Relaxed structures from a DFT study of In on Si's site at the 90° Shockley partial in Si (Fd-3m)

They can include metastable forms and reference structures, such as a clean host or a free molecule. Learned potentials proposed many of the starting structures, and made any amorphous part.

The defect in the dipole's cell (InSi575, charge +1), relaxed in r2SCAN:
576
Lattice="18.8433 -18.9121 -0.0004 21.0148 18.9121 -0.0003 0 0 15.3992" pbc="T T T"
Si 16.45 -12.989 0.048
Si 23.082 -12.99 0.044
Si 18.667 -12.204 0.039
Si 25.257 -12.157 0.035
Si 11.951 -9.818 0.032
Si 14.181 -9.024 -0.002
Si 9.707 -5.785 0.048
Si 30.714 5.942 0.045
Si 26.26 9.061 0.001
Si 21.791 9.849 -0.001
Si 28.497 9.866 0.033
Si 15.17 12.17 0.039
Si 21.759 12.212 0.044
Si 17.349 12.995 0.048
Si 21.011 -16.15 0.104
Si 16.555 -15.352 0.093
Si 7.476 -6.65 0.053
Si 9.697 -3.371 0.068
Si 31.781 -2.863 0.132
Si 5.071 -2.747 0.111
Si 35.357 2.755 0.111
Si 8.648 2.895 0.129
In 30.692 3.36 0.091
Si 4.346 3.568 0.103
Si 32.953 6.71 0.051
Si 23.975 12.998 0.052
Si 17.247 15.347 0.107
Si 23.873 15.359 0.098
Si 19.425 16.161 0.109
Si 37.945 -0.392 0.2
Si 2.483 0.403 0.199
Si 4.738 -0.392 0.264
Si 35.688 0.398 0.27
Si 31.352 -0.577 0.544
Si 9.09 0.618 0.533
Si 29.067 -0.601 1.415
Si 11.359 0.627 1.421
Si 15.743 -0.394 1.685
Si 18.004 0.395 1.747
Si 24.667 0.405 1.69
Si 26.372 -5.92 1.839
Si 26.436 -3.581 1.8
Si 13.149 -3.47 1.822
Si 19.897 -3.538 1.823
Si 28.652 -2.886 1.783
Si 15.448 -2.74 1.815
Si 22.131 -2.735 1.812
Si 22.41 -0.384 1.751
Si 18.284 2.745 1.811
Si 24.943 2.756 1.836
Si 11.776 2.909 1.779
Si 20.517 3.549 1.822
Si 27.227 3.477 1.823
Si 13.99 3.595 1.796
Si 14.054 5.934 1.84
Si 15.294 -9.834 1.927
Si 21.946 -9.841 1.915
Si 28.521 -9.797 1.861
Si 17.524 -9.053 1.916
Si 24.143 -9.036 1.904
Si 30.74 -6.786 1.858
Si 17.558 -6.688 1.872
Si 24.166 -6.691 1.862
Si 19.789 -5.9 1.863
Si 13.085 -5.849 1.878
Si 20.634 5.91 1.866
Si 27.345 5.864 1.874
Si 16.26 6.702 1.862
Si 22.867 6.7 1.874
Si 9.687 6.799 1.857
Si 16.284 9.048 1.907
Si 22.903 9.065 1.92
Si 11.906 9.81 1.862
Si 25.135 9.848 1.93
Si 18.482 9.851 1.919
Si 17.698 -16.14 2.027
Si 19.898 -15.35 2.02
Si 13.085 -13.015 1.977
Si 19.783 -12.991 1.971
Si 15.312 -12.209 1.966
Si 21.983 -12.198 1.962
Si 10.814 -9.017 1.959
Si 10.828 -6.615 1.962
Si 32.92 -5.977 1.968
Si 6.321 -5.882 1.985
Si 32.858 -3.645 2.043
Si 6.246 -3.511 2.023
Si 35 -2.774 2.046
Si 8.468 -2.648 2.03
Si 5.44 2.768 2.038
Si 7.57 3.66 2.04
Si 7.507 5.992 1.967
Si 29.592 6.678 1.965
Si 29.599 9.066 1.979
Si 18.446 12.207 1.968
Si 25.111 12.22 1.971
Si 20.645 13.001 1.975
Si 20.536 15.359 2.026
Si 22.737 16.151 2.031
Si 1.411 -0.4 2.117
Si 39.019 0.41 2.119
Si 32.056 2.598 2.148
Si 34.219 3.521 2.05
Si 34.641 -0.434 2.223
Si 5.806 0.421 2.212
Si 8.086 -0.313 2.393
Si 32.373 0.283 2.442
Si 12.374 -0.305 3.415
Si 28.056 0.322 3.413
Si 25.759 -0.39 3.585
Si 14.666 0.405 3.586
Si 29.648 -3.748 3.733
Si 16.55 -3.537 3.746
Si 23.205 -3.524 3.739
Si 18.809 -2.751 3.744
Si 25.427 -2.734 3.715
Si 12.025 -2.645 3.739
Si 19.08 -0.399 3.68
Si 21.332 0.408 3.681
Si 14.996 2.749 3.714
Si 28.407 2.664 3.726
Si 17.217 3.538 3.739
Si 10.774 3.757 3.728
Si 18.639 -9.836 3.845
Si 25.225 -9.824 3.835
Si 14.167 -9.047 3.848
Si 20.854 -9.046 3.835
Si 27.423 -9.049 3.788
Si 14.197 -6.665 3.807
Si 20.886 -6.685 3.792
Si 27.425 -6.729 3.769
Si 29.645 -6.052 3.77
Si 16.45 -5.901 3.792
Si 23.1 -5.883 3.781
Si 21.594 2.761 3.752
Si 23.846 3.549 3.758
Si 17.326 5.896 3.783
Si 23.973 5.913 3.797
Si 10.779 6.062 3.771
Si 12.999 6.739 3.768
Si 19.541 6.697 3.794
Si 26.23 6.676 3.803
Si 13.003 9.059 3.79
Si 19.576 9.058 3.84
Si 15.201 9.835 3.835
Si 21.791 9.849 3.849
Si 16.455 -12.983 3.898
Si 23.081 -12.991 3.894
Si 18.671 -12.199 3.889
Si 25.256 -12.158 3.885
Si 11.929 -9.846 3.881
Si 7.472 -6.638 3.911
Si 9.707 -5.783 3.899
Si 9.697 -3.369 3.919
Si 30.751 3.376 3.938
Si 30.722 5.798 3.885
Si 32.95 6.667 3.899
Si 26.259 9.06 3.852
Si 28.49 9.884 3.894
Si 15.171 12.169 3.888
Si 21.758 12.212 3.895
Si 17.349 12.996 3.901
Si 23.974 12.997 3.902
Si 23.872 15.359 3.948
Si 21.009 -16.151 3.955
Si 16.586 -15.344 3.956
Si 31.78 -2.904 3.991
Si 5.071 -2.747 3.962
Si 2.482 0.402 4.049
Si 35.398 2.766 3.973
Si 8.649 2.895 3.977
Si 4.345 3.567 3.952
Si 17.247 15.348 3.963
Si 19.425 16.16 3.96
Si 4.738 -0.392 4.114
Si 37.953 -0.393 4.053
Si 35.701 0.404 4.122
Si 31.34 -0.634 4.405
Si 9.089 0.618 4.383
Si 29.062 -0.617 5.271
Si 11.358 0.627 5.27
Si 15.741 -0.396 5.535
Si 24.681 0.408 5.535
Si 26.432 -3.584 5.649
Si 28.646 -2.898 5.632
Si 22.418 -0.382 5.597
Si 18.002 0.394 5.598
Si 11.774 2.909 5.629
Si 13.987 3.595 5.646
Si 28.521 -9.798 5.711
Si 30.74 -6.787 5.708
Si 17.559 -6.689 5.722
Si 24.165 -6.691 5.712
Si 13.083 -5.855 5.727
Si 19.791 -5.899 5.712
Si 26.371 -5.922 5.688
Si 13.147 -3.474 5.671
Si 19.901 -3.537 5.672
Si 15.446 -2.742 5.665
Si 22.137 -2.733 5.66
Si 18.278 2.744 5.664
Si 24.976 2.755 5.664
Si 20.51 3.549 5.677
Si 27.281 3.484 5.662
Si 14.053 5.934 5.689
Si 20.633 5.91 5.717
Si 27.343 5.865 5.725
Si 16.259 6.702 5.711
Si 22.866 6.7 5.725
Si 9.687 6.799 5.707
Si 11.906 9.809 5.712
Si 13.09 -13.016 5.83
Si 19.785 -12.99 5.821
Si 15.317 -12.209 5.817
Si 21.985 -12.197 5.812
Si 15.292 -9.836 5.777
Si 21.947 -9.841 5.765
Si 17.524 -9.054 5.765
Si 10.814 -9.024 5.808
Si 24.144 -9.036 5.754
Si 10.827 -6.62 5.81
Si 32.923 -5.988 5.822
Si 6.319 -5.877 5.839
Si 7.507 5.992 5.816
Si 29.602 6.63 5.802
Si 16.283 9.047 5.756
Si 29.61 9.037 5.807
Si 22.902 9.065 5.771
Si 25.134 9.847 5.781
Si 18.481 9.851 5.769
Si 18.445 12.206 5.82
Si 25.11 12.22 5.822
Si 20.644 13.001 5.826
Si 17.711 -16.14 5.886
Si 19.908 -15.347 5.875
Si 32.861 -3.659 5.901
Si 6.245 -3.507 5.876
Si 34.989 -2.757 5.893
Si 8.468 -2.647 5.88
Si 31.956 2.663 5.898
Si 5.444 2.768 5.886
Si 34.185 3.523 5.87
Si 7.572 3.661 5.889
Si 20.536 15.36 5.877
Si 22.737 16.151 5.882
Si 1.414 -0.4 5.969
Si 39.024 0.41 5.973
Si 34.623 -0.408 6.066
Si 5.807 0.422 6.061
Si 8.086 -0.312 6.243
Si 32.339 0.324 6.255
Si 12.371 -0.306 7.264
Si 28.055 0.317 7.269
Si 25.759 -0.391 7.437
Si 14.664 0.404 7.435
Si 19.083 -0.398 7.527
Si 21.338 0.409 7.527
Si 27.425 -9.047 7.638
Si 20.885 -6.686 7.642
Si 27.427 -6.726 7.618
Si 29.648 -6.049 7.62
Si 16.45 -5.902 7.642
Si 23.1 -5.883 7.631
Si 29.651 -3.744 7.584
Si 16.551 -3.538 7.595
Si 23.205 -3.525 7.59
Si 18.811 -2.751 7.592
Si 25.427 -2.735 7.566
Si 12.023 -2.647 7.588
Si 14.991 2.748 7.564
Si 28.401 2.661 7.588
Si 21.61 2.761 7.593
Si 17.209 3.538 7.588
Si 23.873 3.548 7.595
Si 10.773 3.757 7.58
Si 17.324 5.896 7.633
Si 23.976 5.912 7.645
Si 10.778 6.061 7.621
Si 12.998 6.738 7.618
Si 19.539 6.697 7.644
Si 13.003 9.058 7.64
Si 16.455 -12.986 7.748
Si 23.083 -12.989 7.744
Si 18.671 -12.2 7.739
Si 25.257 -12.157 7.735
Si 11.929 -9.848 7.732
Si 18.637 -9.838 7.695
Si 25.227 -9.822 7.684
Si 14.167 -9.048 7.698
Si 20.852 -9.046 7.684
Si 14.197 -6.666 7.656
Si 9.706 -5.787 7.747
Si 30.717 5.801 7.747
Si 26.231 6.676 7.657
Si 19.574 9.057 7.689
Si 26.259 9.058 7.701
Si 15.202 9.83 7.687
Si 21.789 9.85 7.699
Si 28.498 9.859 7.733
Si 15.173 12.163 7.742
Si 21.758 12.213 7.744
Si 17.346 13.001 7.749
Si 21.022 -16.149 7.803
Si 16.562 -15.348 7.794
Si 7.476 -6.653 7.753
Si 9.696 -3.372 7.768
Si 31.779 -2.885 7.832
Si 5.069 -2.742 7.811
Si 35.361 2.761 7.811
Si 8.647 2.896 7.828
Si 30.732 3.385 7.772
Si 4.354 3.569 7.801
Si 32.949 6.664 7.751
Si 23.973 12.998 7.751
Si 17.24 15.357 7.81
Si 23.873 15.359 7.798
Si 19.421 16.162 7.809
Si 37.946 -0.391 7.901
Si 2.486 0.404 7.9
Si 4.74 -0.389 7.964
Si 35.688 0.405 7.97
Si 31.342 -0.606 8.244
Si 9.089 0.619 8.233
Si 29.066 -0.614 9.128
Si 11.358 0.627 9.12
Si 15.741 -0.396 9.383
Si 22.417 -0.382 9.447
Si 18.001 0.394 9.444
Si 24.679 0.407 9.386
Si 26.372 -5.921 9.538
Si 26.434 -3.582 9.5
Si 13.147 -3.474 9.52
Si 19.901 -3.538 9.521
Si 28.649 -2.897 9.484
Si 15.446 -2.742 9.513
Si 22.136 -2.733 9.51
Si 18.278 2.744 9.506
Si 24.975 2.754 9.517
Si 11.774 2.909 9.48
Si 20.51 3.549 9.515
Si 27.279 3.482 9.525
Si 13.987 3.595 9.497
Si 14.053 5.934 9.54
Si 15.292 -9.836 9.628
Si 21.948 -9.84 9.614
Si 28.521 -9.798 9.561
Si 17.524 -9.053 9.615
Si 24.144 -9.035 9.603
Si 30.739 -6.787 9.558
Si 17.558 -6.689 9.572
Si 24.166 -6.69 9.562
Si 13.083 -5.854 9.576
Si 19.791 -5.899 9.562
Si 20.633 5.91 9.564
Si 27.343 5.865 9.581
Si 16.259 6.701 9.563
Si 22.866 6.701 9.572
Si 9.687 6.799 9.557
Si 16.284 9.046 9.609
Si 22.902 9.066 9.618
Si 11.906 9.809 9.562
Si 25.133 9.848 9.629
Si 18.481 9.851 9.618
Si 17.715 -16.139 9.717
Si 19.909 -15.347 9.714
Si 13.09 -13.015 9.683
Si 19.786 -12.989 9.67
Si 15.317 -12.209 9.667
Si 21.985 -12.196 9.662
Si 10.814 -9.024 9.659
Si 10.827 -6.62 9.659
Si 32.921 -5.982 9.668
Si 6.319 -5.877 9.679
Si 32.856 -3.651 9.745
Si 6.245 -3.507 9.72
Si 34.987 -2.755 9.745
Si 8.468 -2.647 9.729
Si 31.957 2.662 9.719
Si 5.442 2.768 9.74
Si 34.186 3.523 9.724
Si 7.571 3.66 9.742
Si 7.507 5.992 9.667
Si 29.601 6.631 9.666
Si 29.609 9.038 9.66
Si 18.445 12.207 9.666
Si 25.11 12.22 9.669
Si 20.644 13.001 9.675
Si 20.536 15.36 9.725
Si 22.736 16.151 9.73
Si 1.413 -0.4 9.816
Si 39.022 0.41 9.818
Si 34.62 -0.406 9.92
Si 5.807 0.422 9.913
Si 8.086 -0.312 10.093
Si 32.338 0.326 10.107
Si 12.374 -0.304 11.114
Si 28.052 0.318 11.122
Si 25.756 -0.392 11.289
Si 14.667 0.405 11.284
Si 29.647 -3.75 11.435
Si 16.55 -3.537 11.444
Si 23.204 -3.525 11.44
Si 18.809 -2.751 11.441
Si 25.426 -2.736 11.417
Si 12.025 -2.645 11.437
Si 19.079 -0.399 11.375
Si 21.331 0.408 11.374
Si 14.996 2.749 11.413
Si 28.402 2.66 11.449
Si 21.593 2.762 11.435
Si 17.217 3.537 11.437
Si 23.845 3.55 11.432
Si 10.773 3.757 11.43
Si 18.64 -9.835 11.545
Si 25.225 -9.824 11.534
Si 14.167 -9.047 11.548
Si 20.854 -9.045 11.534
Si 27.423 -9.049 11.487
Si 14.197 -6.665 11.506
Si 20.886 -6.685 11.492
Si 27.425 -6.73 11.468
Si 29.646 -6.054 11.47
Si 16.45 -5.901 11.491
Si 23.1 -5.883 11.481
Si 17.326 5.895 11.483
Si 23.973 5.914 11.493
Si 10.779 6.062 11.471
Si 12.999 6.739 11.468
Si 19.541 6.697 11.493
Si 26.229 6.678 11.511
Si 13.002 9.06 11.49
Si 19.576 9.058 11.538
Si 26.258 9.061 11.549
Si 15.2 9.835 11.536
Si 21.79 9.849 11.548
Si 16.588 -15.344 11.629
Si 16.457 -12.983 11.598
Si 23.081 -12.991 11.594
Si 18.672 -12.197 11.589
Si 25.256 -12.158 11.585
Si 11.929 -9.846 11.583
Si 7.473 -6.638 11.595
Si 9.707 -5.783 11.595
Si 9.697 -3.369 11.617
Si 35.402 2.768 11.648
Si 30.745 3.377 11.602
Si 30.72 5.799 11.607
Si 32.95 6.667 11.604
Si 28.49 9.883 11.572
Si 15.17 12.17 11.59
Si 21.758 12.212 11.593
Si 17.347 12.998 11.596
Si 23.974 12.998 11.601
Si 23.873 15.359 11.647
Si 21.009 -16.151 11.654
Si 31.774 -2.89 11.679
Si 5.07 -2.747 11.66
Si 37.949 -0.392 11.747
Si 2.483 0.403 11.748
Si 8.648 2.896 11.679
Si 4.345 3.567 11.653
Si 17.245 15.351 11.655
Si 19.424 16.161 11.657
Si 4.738 -0.392 11.813
Si 35.698 0.408 11.818
Si 31.336 -0.615 12.093
Si 9.09 0.618 12.083
Si 29.055 -0.616 12.983
Si 11.36 0.627 12.97
Si 15.743 -0.394 13.234
Si 24.666 0.405 13.234
Si 28.646 -2.899 13.333
Si 22.409 -0.384 13.293
Si 18.004 0.394 13.296
Si 24.941 2.757 13.345
Si 11.776 2.909 13.329
Si 13.99 3.595 13.346
Si 28.521 -9.796 13.411
Si 30.74 -6.785 13.409
Si 17.558 -6.687 13.421
Si 24.164 -6.692 13.412
Si 19.79 -5.899 13.411
Si 26.371 -5.924 13.388
Si 13.085 -5.849 13.426
Si 26.43 -3.586 13.351
Si 13.149 -3.47 13.369
Si 19.898 -3.538 13.37
Si 15.448 -2.74 13.363
Si 22.131 -2.735 13.359
Si 18.284 2.745 13.36
Si 20.517 3.549 13.37
Si 27.223 3.481 13.356
Si 14.054 5.934 13.389
Si 20.634 5.91 13.414
Si 27.344 5.866 13.431
Si 16.26 6.702 13.411
Si 22.866 6.7 13.423
Si 9.686 6.799 13.407
Si 11.906 9.81 13.413
Si 13.086 -13.015 13.536
Si 19.784 -12.991 13.521
Si 15.313 -12.208 13.517
Si 21.983 -12.198 13.512
Si 15.294 -9.834 13.478
Si 21.946 -9.842 13.465
Si 17.525 -9.053 13.464
Si 10.815 -9.016 13.508
Si 24.143 -9.037 13.453
Si 10.829 -6.615 13.508
Si 32.92 -5.976 13.52
Si 6.321 -5.882 13.533
Si 32.05 2.614 13.468
Si 34.216 3.52 13.542
Si 7.507 5.992 13.517
Si 29.593 6.679 13.503
Si 16.284 9.048 13.457
Si 22.903 9.065 13.468
Si 29.6 9.066 13.489
Si 25.134 9.849 13.479
Si 18.482 9.851 13.467
Si 18.446 12.207 13.516
Si 25.111 12.22 13.52
Si 20.645 13.001 13.524
Si 17.699 -16.14 13.576
Si 19.898 -15.349 13.571
Si 32.856 -3.642 13.596
Si 6.246 -3.511 13.572
Si 34.997 -2.768 13.59
Si 8.468 -2.648 13.579
Si 5.44 2.768 13.588
Si 7.57 3.66 13.59
Si 20.536 15.36 13.575
Si 22.736 16.151 13.58
Si 1.411 -0.4 13.667
Si 39.019 0.409 13.668
Si 34.633 -0.425 13.759
Si 5.806 0.421 13.761
Si 8.086 -0.312 13.942
Si 32.37 0.314 13.933
Si 12.374 -0.305 14.964
Si 27.981 0.28 14.97
Si 25.716 -0.43 15.138
Si 14.667 0.405 15.135
Si 19.084 -0.395 15.228
Si 21.337 0.41 15.228
Si 27.425 -9.045 15.338
Si 20.878 -6.692 15.342
Si 27.428 -6.724 15.318
Si 29.649 -6.043 15.321
Si 16.457 -5.891 15.341
Si 23.091 -5.895 15.331
Si 29.657 -3.737 15.286
Si 16.555 -3.53 15.295
Si 23.187 -3.541 15.29
Si 25.402 -2.761 15.267
Si 18.813 -2.747 15.292
Si 12.025 -2.646 15.287
Si 28.233 2.599 15.274
Si 14.997 2.749 15.263
Si 21.606 2.763 15.293
Si 17.218 3.538 15.287
Si 23.864 3.548 15.295
Si 10.774 3.757 15.279
Si 17.326 5.896 15.333
Si 23.974 5.912 15.344
Si 10.779 6.062 15.32
Si 12.999 6.738 15.318
Si 19.541 6.697 15.343
Si 13.003 9.059 15.34
Si 18.634 -9.841 15.395
Si 25.227 -9.822 15.384
Si 20.849 -9.052 15.384
Si 14.206 -6.649 15.356
Si 26.228 6.679 15.356
Si 19.576 9.058 15.388
Si 15.201 9.835 15.385
